Relaxed point defects in Sn4ZrInGaO13 (C2/m)

Each is one defect in a periodic cell, named by the atoms that it adds and removes. Nearby atoms may have rearranged, and its site needn't be the most stable one. Unless it was free, the lattice is the bulk crystal's, which may come from another functional.

One interstitial Zr atom (Ga6In6O78Sn24Zr7, charge +4), loosely relaxed in r2SCAN:
121
Lattice="0 9.6237 0 -12.798 4.8119 0.1329 3.6899 4.8119 12.2977" pbc="T T T"
Sn -12.769 8.021 0.156
O -8.796 6.427 0.447
O -8.798 9.611 0.448
O -8.839 12.831 0.451
O -1.877 3.209 0.867
O -1.857 6.424 0.855
O -1.857 9.617 0.855
O -12.181 12.831 1.162
Ga -8.449 4.824 1.287
O -12.187 6.356 1.27
O -12.186 9.685 1.27
Ga -8.448 11.214 1.287
Ga -8.505 8.018 1.375
Sn -3.016 8.021 1.425
Sn -3.002 4.823 1.459
Sn -3.002 11.218 1.459
O -6.726 8.021 1.944
O -4.215 3.209 1.957
O -6.73 4.814 1.971
O -4.205 6.425 1.982
O -4.205 9.616 1.982
O -6.73 11.227 1.972
O -9.729 11.274 2.705
O -9.73 14.39 2.705
O -9.781 8.02 2.764
Zr -11.203 12.832 2.857
Sn -5.921 6.435 3.074
Sn -5.921 9.607 3.075
Sn -5.901 12.833 3.081
In -11.319 6.404 3.195
In -11.319 9.638 3.195
O -2.129 4.833 3.323
O -2.128 8.021 3.314
O -2.128 11.208 3.322
O 0.305 3.209 3.625
O 0.5 6.652 3.84
O 0.499 9.389 3.838
O -7.681 6.482 4.085
O -7.68 9.558 4.084
O -7.653 12.833 4.097
O -5.278 4.826 4.201
O -5.243 8.021 4.2
O -5.279 11.216 4.201
Zr -1.496 3.209 4.531
Zr -1.623 6.406 4.514
Zr -1.622 9.635 4.514
Sn -8.733 11.172 4.678
Sn -8.734 14.493 4.679
Sn -8.948 8.021 4.758
O -9.976 12.832 4.883
O -10.131 6.346 4.999
O -10.131 9.695 4.999
O -3.338 6.425 5.62
O -3.338 9.618 5.618
O -3.336 12.834 5.615
O -0.896 4.851 5.686
In 1.121 8.016 5.729
O -0.896 11.191 5.685
O -0.985 8.02 5.868
Sn -4.567 4.803 6.168
Sn -4.586 8.022 6.178
Sn -4.567 11.24 6.168
O -8.155 8.02 6.606
O -8.119 11.231 6.582
O -8.12 14.434 6.583
O -5.739 6.412 6.704
O -5.739 9.63 6.704
O -5.763 12.833 6.673
O 0.944 6.58 7.315
O 0.944 9.458 7.314
O 1.089 12.832 7.275
Sn -0.176 4.793 7.566
Sn -0.175 11.246 7.566
Zr -7.587 9.628 7.829
Zr -7.56 12.832 7.832
Zr -7.586 16.037 7.83
Sn -0.546 8.02 7.987
O -3.753 8.021 8.109
O -3.851 11.244 8.126
O -3.85 14.421 8.126
O -1.476 6.283 8.207
O -1.475 9.758 8.206
O -1.386 12.832 8.16
O -9.449 12.832 8.594
O -9.406 9.654 8.701
O -9.405 16.01 8.702
O -6.896 8.021 8.992
O -6.913 11.231 9.012
O -6.913 14.434 9.012
In 2.232 12.832 9.132
In 2.221 6.439 9.191
In 2.221 9.601 9.191
Sn -3.141 12.833 9.226
Sn -3.213 6.382 9.258
Sn -3.212 9.66 9.258
O 0.665 4.854 9.533
O 0.666 11.186 9.533
O 0.624 8.02 9.69
O -2.243 8.02 10.235
O -4.852 9.614 10.421
O -2.353 11.241 10.363
O -4.85 12.832 10.367
O -2.353 14.424 10.363
O -4.852 16.05 10.422
Sn -6.106 8.02 10.865
Sn -6.076 11.241 10.877
Sn -6.076 14.422 10.878
Ga -0.589 11.231 10.951
Ga -0.589 14.436 10.951
O 3.052 6.472 11.121
Ga -0.601 8.02 11.131
O 3.05 9.569 11.122
O 3.035 12.832 11.084
O -7.232 9.63 11.479
O -7.217 12.831 11.524
O -7.233 16.034 11.477
O -0.264 12.833 11.844
O -0.321 6.383 11.925
O -0.321 9.659 11.924
Sn -9.14 9.654 12.292
Sn -9.14 16.01 12.292

One interstitial Sn atom (Ga6In6O78Sn25Zr6, charge +4), loosely relaxed in r2SCAN:
121
Lattice="0 9.6237 0 -12.798 4.8119 0.1329 3.6899 4.8119 12.2977" pbc="T T T"
Sn -12.769 8.02 0.164
O -8.806 12.831 0.436
O -8.799 6.428 0.459
O -8.799 9.609 0.459
O -1.877 3.208 0.885
O -1.848 6.422 0.888
O -1.848 9.617 0.888
O -12.133 12.831 1.213
Ga -8.459 4.817 1.285
O -12.176 6.373 1.292
O -12.176 9.667 1.291
Ga -8.458 11.22 1.284
Ga -8.512 8.018 1.39
Sn -3.012 8.019 1.441
Sn -3 4.822 1.476
Sn -3 11.217 1.477
O -4.221 3.208 1.968
O -6.745 4.812 1.986
O -4.208 6.424 1.993
O -6.73 8.02 1.953
O -4.207 9.615 1.995
O -6.744 11.228 1.987
O -9.76 11.287 2.696
O -9.76 14.374 2.696
O -9.787 8.019 2.781
Sn -11.164 12.831 2.927
Sn -5.925 6.434 3.081
Sn -5.925 9.606 3.082
Sn -5.909 12.832 3.089
In -11.332 6.396 3.216
In -11.331 9.641 3.215
O -2.135 4.828 3.345
O -2.136 8.019 3.336
O -2.133 11.211 3.345
O 0.305 3.207 3.656
O 0.503 6.642 3.859
O 0.503 9.395 3.86
O -7.691 6.478 4.083
O -7.691 9.56 4.083
O -7.669 12.831 4.107
O -5.29 4.824 4.212
O -5.255 8.02 4.213
O -5.291 11.216 4.213
Zr -1.624 6.407 4.526
Zr -1.625 9.631 4.527
Zr -1.496 3.207 4.556
Sn -8.737 11.168 4.69
Sn -8.737 14.494 4.691
Sn -8.953 8.019 4.766
O -10.005 12.83 4.868
O -10.13 6.341 5.014
O -10.13 9.696 5.013
O -3.344 6.423 5.629
O -3.344 9.618 5.628
O -3.34 12.832 5.63
O -0.89 4.855 5.703
In 1.103 8.02 5.746
O -0.891 11.184 5.703
O -0.997 8.019 5.895
Sn -4.571 4.802 6.179
Sn -4.59 8.02 6.188
Sn -4.572 11.239 6.179
O -8.157 8.019 6.611
O -8.136 11.236 6.595
O -8.136 14.427 6.595
O -5.745 6.411 6.714
O -5.745 9.63 6.714
O -5.77 12.832 6.683
O 0.953 6.583 7.335
O 0.953 9.456 7.335
O 1.103 12.832 7.303
Sn -0.162 4.792 7.582
Sn -0.162 11.247 7.583
Zr -7.594 9.626 7.839
Zr -7.593 16.036 7.84
Zr -7.56 12.831 7.851
Sn -0.54 8.02 8.015
O -3.751 8.02 8.117
O -3.848 11.243 8.133
O -3.847 14.42 8.134
O -1.467 6.279 8.225
O -1.467 9.76 8.225
O -1.377 12.831 8.174
O -9.442 12.832 8.631
O -9.404 9.649 8.725
O -9.404 16.016 8.725
O -6.899 8.02 8.998
O -6.911 11.227 9.017
O -6.911 14.436 9.017
In 2.229 6.437 9.225
In 2.229 9.604 9.224
Sn -3.137 12.831 9.234
In 2.238 12.832 9.182
Sn -3.21 6.38 9.267
Sn -3.209 9.66 9.267
O 0.672 4.853 9.555
O 0.672 11.187 9.555
O 0.632 8.02 9.715
O -2.236 8.019 10.243
O -4.852 9.615 10.423
O -2.353 11.241 10.375
O -4.848 12.831 10.373
O -2.353 14.422 10.375
O -4.852 16.048 10.423
Sn -6.107 8.019 10.872
Sn -6.074 11.241 10.885
Sn -6.074 14.421 10.886
Ga -0.59 11.23 10.965
Ga -0.591 14.434 10.964
O 3.06 12.832 11.14
O 3.057 6.455 11.154
Ga -0.6 8.019 11.15
O 3.057 9.585 11.153
O -7.224 9.632 11.491
O -7.218 12.831 11.525
O -7.224 16.031 11.491
O -0.321 6.38 11.941
O -0.321 9.659 11.94
O -0.259 12.832 11.858
Sn -9.112 9.649 12.353
Sn -9.113 16.014 12.352

One interstitial Sn atom (Ga6In6O78Sn25Zr6, charge +2), loosely relaxed in r2SCAN:
121
Lattice="0 9.6237 0 -12.798 4.8119 0.1329 3.6899 4.8119 12.2977" pbc="T T T"
Sn -6.265 3.206 0.354
O -8.804 6.407 0.525
O -8.802 9.633 0.527
O -8.771 12.832 0.552
O -1.968 3.209 0.887
O -1.936 6.415 0.904
O -1.937 9.628 0.903
O -12.156 6.424 1.239
O -12.155 9.618 1.239
O -12.146 12.833 1.251
Ga -8.586 8.019 1.426
Ga -8.692 4.847 1.505
Sn -3.065 4.82 1.532
Sn -3.093 8.022 1.507
Ga -8.693 11.195 1.506
Sn -3.065 11.222 1.532
O -4.46 3.209 1.985
O -4.362 6.399 1.973
O -6.827 8.02 2.047
O -4.362 9.643 1.973
O -6.861 4.734 2.063
O -6.861 11.308 2.063
O -9.833 8.021 2.807
O -9.892 11.244 2.87
O -9.891 14.422 2.869
In -11.39 6.43 3.211
Sn -6.033 6.43 3.171
In -11.39 9.612 3.211
Sn -6.034 9.611 3.171
In -11.439 12.833 3.246
O -2.313 4.794 3.402
O -2.308 8.021 3.384
O -2.312 11.248 3.402
Sn -6.031 12.833 3.45
O 0.197 3.209 3.608
O 0.184 6.392 3.602
O 0.184 9.649 3.602
O -7.814 6.384 4.155
O -7.815 9.658 4.155
O -5.321 4.866 4.305
O -5.347 8.021 4.269
O -5.322 11.175 4.304
O -7.847 12.833 4.267
Zr -1.58 6.413 4.543
Zr -1.58 9.629 4.543
Zr -1.548 3.209 4.578
Sn -8.985 8.021 4.808
Sn -9.057 11.223 4.887
Sn -9.057 14.443 4.887
O -10.259 6.443 5.096
O -10.259 9.599 5.096
O -10.298 12.833 5.124
O -3.359 6.425 5.703
O -0.934 8.021 5.711
O -3.358 9.618 5.703
O -3.38 12.833 5.672
O -0.962 4.818 5.757
O -0.962 11.224 5.758
Sn -4.562 8.022 6.213
Sn -4.527 4.821 6.253
Sn -4.528 11.221 6.253
O -8.116 8.022 6.635
O -8.162 11.23 6.691
O -5.75 12.833 6.686
O -8.163 14.436 6.691
O -5.729 6.414 6.755
O -5.73 9.628 6.755
O 1.166 6.4 7.305
O 1.165 9.642 7.305
O 1.139 12.833 7.354
Sn -0.067 8.021 7.526
Sn -0.105 4.814 7.596
Sn -0.105 11.228 7.597
Zr -7.543 9.619 7.869
Zr -7.508 12.833 7.893
Zr -7.542 16.048 7.868
O -1.29 6.429 8.189
O -3.775 8.022 8.156
O -1.29 9.614 8.189
O -3.768 11.25 8.176
O -1.311 12.833 8.24
O -3.768 14.417 8.176
O -9.305 9.59 8.812
O -9.274 12.833 8.814
O -9.305 16.077 8.812
O -6.81 8.021 9.019
O -6.792 11.216 9.028
O -6.792 14.451 9.029
Sn -3.057 6.41 9.199
In 2.324 6.402 9.167
Sn -3.058 9.634 9.199
In 2.325 9.641 9.166
In 2.244 12.833 9.24
Sn -3.053 12.834 9.294
O 0.838 8.021 9.516
O 0.731 4.843 9.619
O 0.731 11.2 9.619
O -2.146 8.022 10.263
O -2.267 11.204 10.374
O -2.267 14.464 10.375
O -4.712 9.6 10.464
O -4.746 12.833 10.458
O -4.712 16.066 10.464
Sn -6.029 8.021 10.883
Ga -0.328 8.024 10.866
Sn -6 11.223 10.906
Sn -5.999 14.444 10.907
Ga -0.513 11.227 10.995
Ga -0.513 14.444 10.996
O 3.035 6.415 11.169
O 3.035 9.628 11.168
O 3.046 12.833 11.187
O -7.155 9.621 11.527
O -7.165 12.833 11.495
O -7.154 16.045 11.528
O -0.357 6.463 11.923
O -0.357 9.583 11.923
O -0.301 12.835 11.912
Sn -9.104 9.626 12.427
Sn -9.091 12.833 12.398
Sn -9.104 16.04 12.427

One interstitial Sn atom (Ga6In6O78Sn25Zr6, charge +3, atomic moments summing to 0.9 μB), loosely relaxed in r2SCAN:
121
Lattice="0 9.6237 0 -12.798 4.8119 0.1329 3.6899 4.8119 12.2977" pbc="T T T"
Sn -6.212 3.208 0.436
O -8.786 6.413 0.505
O -8.786 9.629 0.505
O -8.606 12.833 0.488
O -1.991 3.209 0.865
O -1.934 6.414 0.892
O -1.934 9.629 0.891
O -12.168 6.427 1.236
O -12.167 9.615 1.236
O -12.155 12.833 1.253
Ga -8.561 8.02 1.41
Sn -3.046 4.829 1.54
Ga -8.679 4.852 1.473
Sn -3.077 8.021 1.506
Ga -8.68 11.191 1.473
Sn -3.047 11.214 1.541
O -4.504 3.209 1.946
O -6.815 4.69 1.972
O -4.343 6.399 1.977
O -6.798 8.021 2.027
O -4.343 9.644 1.976
O -6.815 11.352 1.972
O -9.822 8.021 2.782
O -9.881 11.258 2.83
O -9.882 14.409 2.83
In -11.385 6.432 3.196
Sn -6.005 6.442 3.16
In -11.384 9.61 3.196
Sn -6.005 9.6 3.159
In -11.446 12.833 3.24
O -2.311 4.783 3.41
O -2.295 8.022 3.384
O -2.311 11.259 3.41
Sn -6.014 12.833 3.488
O 0.207 3.209 3.621
O 0.192 6.386 3.612
O 0.192 9.656 3.612
O -7.808 6.362 4.085
O -7.808 9.681 4.084
O -7.851 12.833 4.222
O -5.314 4.878 4.296
O -5.344 8.021 4.279
O -5.314 11.164 4.296
Zr -1.528 3.209 4.605
Zr -1.572 6.413 4.55
Zr -1.572 9.629 4.551
Sn -8.967 8.021 4.766
Sn -9.055 11.225 4.862
Sn -9.055 14.442 4.862
O -10.24 6.446 5.069
O -10.24 9.596 5.069
O -10.291 12.833 5.105
O -3.353 6.427 5.713
O -0.944 8.021 5.729
O -3.353 9.614 5.714
O -3.386 12.833 5.667
O -0.976 4.827 5.788
O -0.977 11.215 5.788
Sn -4.553 8.021 6.23
Sn -4.521 4.824 6.261
Sn -4.522 11.218 6.261
O -8.102 8.021 6.592
O -8.156 11.232 6.661
O -5.756 12.833 6.662
O -8.157 14.434 6.661
O -5.721 6.415 6.764
O -5.722 9.626 6.764
O 1.141 6.398 7.318
O 1.141 9.645 7.318
O 1.115 12.834 7.377
Sn -0.078 8.021 7.542
Sn -0.124 4.816 7.629
Sn -0.124 11.227 7.63
Zr -7.56 9.62 7.846
Zr -7.559 16.046 7.846
Zr -7.518 12.833 7.88
O -3.752 8.021 8.196
O -3.769 11.254 8.181
O -3.769 14.412 8.181
O -1.293 6.454 8.276
O -1.292 9.588 8.277
O -1.325 12.833 8.268
O -9.319 9.585 8.793
O -9.291 12.833 8.788
O -9.318 16.082 8.794
O -6.829 8.021 9.001
O -6.816 11.212 9.021
O -6.816 14.454 9.022
Sn -3.082 6.393 9.227
In 2.324 6.399 9.164
Sn -3.082 9.65 9.228
In 2.323 9.644 9.165
In 2.233 12.833 9.249
Sn -3.069 12.833 9.311
O 0.838 8.021 9.536
O 0.718 4.85 9.646
O 0.718 11.193 9.647
O -2.291 11.207 10.402
O -4.771 12.833 10.446
O -2.292 14.46 10.402
O -4.738 16.058 10.45
O -2.216 8.021 10.474
O -4.737 9.608 10.45
Sn -6.033 8.022 10.849
Ga -0.306 8.022 10.89
Sn -6.018 11.226 10.898
Sn -6.018 14.44 10.899
Ga -0.536 11.227 11.015
Ga -0.537 14.441 11.014
O 3.038 6.412 11.162
O 3.038 9.63 11.163
O 3.056 12.833 11.182
O -7.178 12.833 11.492
O -7.135 9.61 11.557
O -7.134 16.057 11.558
O -0.311 12.834 11.927
O -0.422 6.473 11.963
O -0.42 9.571 11.962
Sn -9.1 9.625 12.424
Sn -9.093 12.833 12.389
Sn -9.1 16.041 12.424

One interstitial In atom (Ga6In7O78Sn24Zr6, charge +3), loosely relaxed in r2SCAN:
121
Lattice="0 9.6237 0 -12.798 4.8119 0.1329 3.6899 4.8119 12.2977" pbc="T T T"
O -8.808 6.417 0.482
O -8.812 9.608 0.469
O -8.814 12.848 0.469
O -1.877 3.214 0.929
O -1.872 6.417 0.941
O -1.877 9.619 0.93
O -12.145 6.416 1.246
O -12.157 9.651 1.158
O -12.157 12.805 1.157
Ga -8.463 11.228 1.298
Ga -8.485 4.821 1.372
Ga -8.486 8.012 1.375
Sn -3.038 4.811 1.497
Sn -3.038 8.023 1.496
Sn -2.996 11.228 1.552
O -4.239 3.203 2.024
O -6.742 4.818 2.019
O -6.742 8.015 2.019
O -4.239 9.63 2.025
O -4.222 6.417 2.085
O -6.771 11.228 2.063
O -9.704 11.228 2.722
O -9.744 8.024 2.791
O -9.743 14.434 2.79
In -11.239 9.605 2.978
In -11.236 12.852 2.973
Sn -5.93 9.608 3.145
Sn -5.929 12.848 3.144
In -11.348 6.416 3.184
Sn -5.972 6.417 3.167
O -2.193 4.774 3.389
O -2.193 8.058 3.389
O -2.121 11.228 3.42
O 0.336 3.276 3.629
O 0.35 6.418 3.617
O 0.337 9.555 3.629
O -7.742 6.418 4.18
O -7.71 9.548 4.156
O -7.709 12.909 4.156
O -5.278 4.818 4.266
O -5.277 8.015 4.266
O -5.317 11.228 4.269
Zr -1.734 6.415 4.47
Zr -1.432 3.21 4.58
Zr -1.431 9.622 4.578
Sn -8.699 11.228 4.647
Sn -8.952 7.999 4.789
Sn -8.949 14.46 4.787
O -10.185 9.759 5.004
O -10.182 12.701 5.002
O -10.224 6.416 5.053
In 1.184 6.425 5.505
O -3.339 6.416 5.689
O -3.288 9.595 5.687
O -3.288 12.86 5.687
O -0.729 4.955 5.751
O -0.726 7.877 5.752
O -0.86 11.227 5.757
Sn -4.569 8.04 6.232
Sn -4.499 11.227 6.207
Sn -4.569 14.416 6.232
O -8.189 8.031 6.635
O -8.155 11.228 6.589
O -8.188 14.425 6.635
O -5.74 6.416 6.733
O -5.739 9.645 6.723
O -5.739 12.811 6.723
O 1.045 9.567 7.374
O 1.046 12.888 7.373
O 1.022 6.416 7.49
Sn -0.131 11.228 7.639
Sn -0.307 4.759 7.774
Sn -0.309 8.073 7.777
Zr -7.578 9.633 7.849
Zr -7.577 12.823 7.849
Zr -7.585 16.04 7.853
O -1.431 6.416 8.233
O -3.8 8.019 8.174
O -1.44 9.685 8.205
O -3.839 11.228 8.181
O -1.44 12.772 8.205
O -3.801 14.437 8.173
O -9.391 9.655 8.742
O -9.391 12.802 8.74
O -9.378 16.041 8.761
O -6.882 8.024 8.999
O -6.894 11.228 9.016
O -6.882 14.433 8.999
In 2.236 9.613 9.189
In 2.235 12.845 9.189
Sn -3.171 6.416 9.303
In 2.24 6.417 9.307
Sn -3.165 9.636 9.291
Sn -3.164 12.821 9.29
O 0.667 11.228 9.619
O 0.635 4.829 9.662
O 0.635 8.005 9.663
O -2.315 8.025 10.375
O -4.847 9.624 10.427
O -2.341 11.228 10.402
O -4.848 12.833 10.426
O -2.316 14.431 10.376
O -4.839 16.04 10.452
Sn -6.092 8.026 10.885
Sn -6.081 11.228 10.896
Sn -6.091 14.43 10.885
Ga -0.585 11.228 11.014
Ga -0.593 8.015 11.088
O 2.984 9.6 11.143
O 2.984 12.857 11.143
Ga -0.593 14.443 11.086
O 3.009 6.417 11.209
O -7.24 9.628 11.48
O -7.24 12.828 11.481
O -7.245 16.04 11.451
O -0.313 6.417 11.989
O -0.323 9.637 11.953
O -0.323 12.82 11.951
Sn 3.645 11.228 12.189
Sn 3.681 4.815 12.276
Sn 3.681 8.018 12.277

One interstitial In atom (Ga6In7O78Sn24Zr6, charge +1), loosely relaxed in r2SCAN:
121
Lattice="0 9.6237 0 -12.798 4.8119 0.1329 3.6899 4.8119 12.2977" pbc="T T T"
Sn 0.002 0.002 0.002
Sn 0.001 6.417 0.001
In -6.332 3.21 0.273
O -8.823 6.417 0.513
O -8.823 9.627 0.515
O -8.824 12.835 0.543
O -1.93 3.21 0.922
O -1.912 6.42 0.939
O -1.912 9.623 0.939
O -12.14 6.422 1.24
O -12.14 9.621 1.239
O -12.136 12.833 1.246
Ga -8.587 8.021 1.424
Sn -3.059 4.818 1.539
Ga -8.668 4.851 1.486
Sn -3.083 8.021 1.525
Ga -8.668 11.196 1.485
Sn -3.059 11.224 1.54
O -4.401 3.21 2.004
O -4.344 6.406 1.996
O -6.831 8.02 2.048
O -4.345 9.636 1.994
O -6.859 4.782 2.072
O -6.858 11.262 2.069
O -9.833 8.021 2.81
O -9.878 11.235 2.854
O -9.878 14.433 2.854
In -11.388 6.425 3.213
Sn -6.037 6.428 3.175
In -11.388 9.615 3.212
Sn -6.038 9.614 3.174
In -11.418 12.832 3.232
O -2.292 4.8 3.413
O -2.296 8.021 3.404
O -2.292 11.241 3.414
Sn -6.021 12.834 3.369
O 0.205 3.208 3.614
O 0.196 6.402 3.609
O 0.196 9.638 3.609
O -7.81 6.4 4.187
O -7.811 9.642 4.185
O -5.334 4.851 4.306
O -5.349 8.021 4.274
O -5.336 11.191 4.306
O -7.827 12.833 4.251
Zr -1.548 3.209 4.579
Zr -1.569 6.414 4.551
Zr -1.569 9.628 4.552
Sn -8.997 8.021 4.815
Sn -9.039 11.224 4.867
Sn -9.039 14.442 4.867
O -10.262 6.432 5.097
O -10.262 9.609 5.096
O -10.282 12.833 5.109
O -3.364 6.42 5.695
O -0.936 8.02 5.731
O -3.364 9.622 5.695
O -3.375 12.832 5.675
O -0.95 4.816 5.761
O -0.951 11.225 5.762
Sn -4.56 8.021 6.21
Sn -4.538 11.226 6.241
Sn -4.538 14.439 6.241
O -8.139 8.021 6.648
O -8.165 11.229 6.682
O -5.745 12.833 6.72
O -8.165 14.436 6.682
O -5.731 6.415 6.757
O -5.732 9.627 6.758
O 1.162 6.406 7.318
O 1.161 9.635 7.318
O 1.145 12.832 7.346
Sn -0.075 8.02 7.549
Sn -0.099 4.811 7.598
Sn -0.1 11.23 7.598
Zr -7.551 9.621 7.863
Zr -7.529 12.833 7.883
Zr -7.55 16.044 7.862
O -3.77 8.021 8.144
O -1.293 6.422 8.196
O -1.294 9.619 8.195
O -3.765 11.248 8.164
O -1.312 12.833 8.229
O -3.765 14.418 8.165
O -9.314 9.603 8.81
O -9.295 12.832 8.811
O -9.313 16.063 8.81
O -6.828 8.02 9.015
O -6.814 11.22 9.021
O -6.813 14.446 9.022
Sn -3.065 6.406 9.199
In 2.305 6.405 9.19
Sn -3.066 9.636 9.199
In 2.306 9.637 9.189
In 2.253 12.832 9.233
Sn -3.055 12.833 9.283
O 0.813 8.02 9.548
O 0.728 4.825 9.611
O 0.729 11.216 9.612
O -2.171 8.022 10.271
O -4.741 9.607 10.436
O -2.268 11.211 10.372
O -4.76 12.834 10.436
O -2.268 14.456 10.372
O -4.741 16.061 10.436
Sn -6.048 8.022 10.88
Ga -0.354 8.024 10.921
Sn -6.018 11.226 10.894
Sn -6.017 14.441 10.895
Ga -0.511 11.234 10.998
Ga -0.512 14.438 10.997
O 3.034 6.415 11.178
O 3.034 9.628 11.178
O 3.037 12.833 11.188
O -7.179 9.626 11.505
O -7.183 12.833 11.483
O -7.177 16.041 11.506
O -0.276 6.432 11.914
O -0.275 9.614 11.913
O -0.288 12.835 11.92
Sn -9.095 12.833 12.412

One interstitial In atom (Ga6In7O78Sn24Zr6, charge +2, atomic moments summing to 0.8 μB), loosely relaxed in r2SCAN:
121
Lattice="0 9.6237 0 -12.798 4.8119 0.1329 3.6899 4.8119 12.2977" pbc="T T T"
In -6.216 3.21 0.375
O -8.798 6.416 0.504
O -8.798 9.628 0.506
O -8.604 12.835 0.477
O -1.975 3.209 0.868
O -1.928 6.411 0.903
O -1.928 9.632 0.902
O -12.162 6.427 1.237
O -12.162 9.615 1.237
O -12.151 12.833 1.253
Ga -8.564 8.021 1.412
Ga -8.654 4.849 1.47
Sn -3.058 4.821 1.541
Sn -3.075 8.022 1.509
Ga -8.653 11.197 1.471
Sn -3.058 11.221 1.541
O -4.469 3.209 1.946
O -6.809 4.723 1.985
O -4.335 6.405 1.987
O -6.805 8.02 2.03
O -4.335 9.637 1.987
O -6.808 11.319 1.984
O -9.822 8.021 2.788
O -9.87 11.254 2.827
O -9.87 14.412 2.826
In -11.379 6.429 3.195
Sn -6.014 6.432 3.157
In -11.378 9.612 3.195
Sn -6.014 9.609 3.157
In -11.43 12.832 3.235
O -2.297 4.786 3.411
O -2.285 8.021 3.389
O -2.297 11.255 3.411
Sn -6.016 12.833 3.421
O 0.214 3.209 3.624
O 0.2 6.39 3.614
O 0.2 9.651 3.614
O -7.806 6.375 4.115
O -7.807 9.667 4.115
O -7.837 12.833 4.229
O -5.322 4.864 4.3
O -5.349 8.021 4.277
O -5.322 11.178 4.3
Zr -1.568 6.413 4.548
Zr -1.569 9.629 4.548
Zr -1.529 3.209 4.598
Sn -8.973 8.02 4.778
Sn -9.043 11.224 4.856
Sn -9.042 14.441 4.856
O -10.244 6.439 5.073
O -10.243 9.602 5.073
O -10.283 12.833 5.103
O -3.354 6.426 5.704
O -0.942 8.021 5.733
O -3.354 9.615 5.706
O -3.38 12.833 5.67
O -0.971 4.826 5.786
O -0.971 11.215 5.786
Sn -4.526 4.822 6.25
Sn -4.554 8.02 6.222
Sn -4.526 11.22 6.25
O -8.113 8.021 6.608
O -8.158 11.23 6.666
O -5.747 12.833 6.693
O -8.159 14.435 6.666
O -5.723 6.416 6.766
O -5.722 9.625 6.766
O 1.142 6.399 7.32
O 1.142 9.644 7.32
O 1.118 12.833 7.375
Sn -0.08 8.021 7.547
Sn -0.124 4.816 7.628
Sn -0.123 11.227 7.628
Zr -7.557 9.619 7.851
Zr -7.52 12.833 7.879
Zr -7.557 16.045 7.851
O -3.751 8.021 8.183
O -3.764 11.247 8.172
O -3.764 14.419 8.172
O -1.293 6.452 8.275
O -1.292 9.591 8.275
O -1.326 12.834 8.26
O -9.321 9.587 8.795
O -9.296 12.833 8.789
O -9.321 16.079 8.795
O -6.832 8.021 9.008
O -6.824 11.214 9.023
O -6.823 14.452 9.024
Sn -3.082 6.4 9.233
In 2.318 6.4 9.17
Sn -3.082 9.643 9.233
In 2.318 9.643 9.171
In 2.233 12.833 9.25
Sn -3.075 12.833 9.299
O 0.829 8.021 9.542
O 0.716 4.846 9.642
O 0.716 11.197 9.643
O -4.749 9.614 10.441
O -2.295 11.214 10.396
O -4.779 12.834 10.437
O -2.296 14.454 10.396
O -4.75 16.053 10.441
O -2.241 8.022 10.489
Sn -6.034 8.022 10.862
Ga -0.33 8.023 10.894
Sn -6.025 11.227 10.901
Sn -6.024 14.44 10.902
Ga -0.541 11.227 11.015
Ga -0.541 14.442 11.013
O 3.035 6.411 11.164
O 3.035 9.631 11.165
O 3.048 12.833 11.186
O -7.15 9.611 11.549
O -7.189 12.833 11.487
O -7.15 16.055 11.549
O -0.306 12.835 11.925
O -0.42 6.466 11.956
O -0.42 9.579 11.957
Sn -9.104 9.625 12.427
Sn -9.101 12.832 12.396
Sn -9.103 16.041 12.427
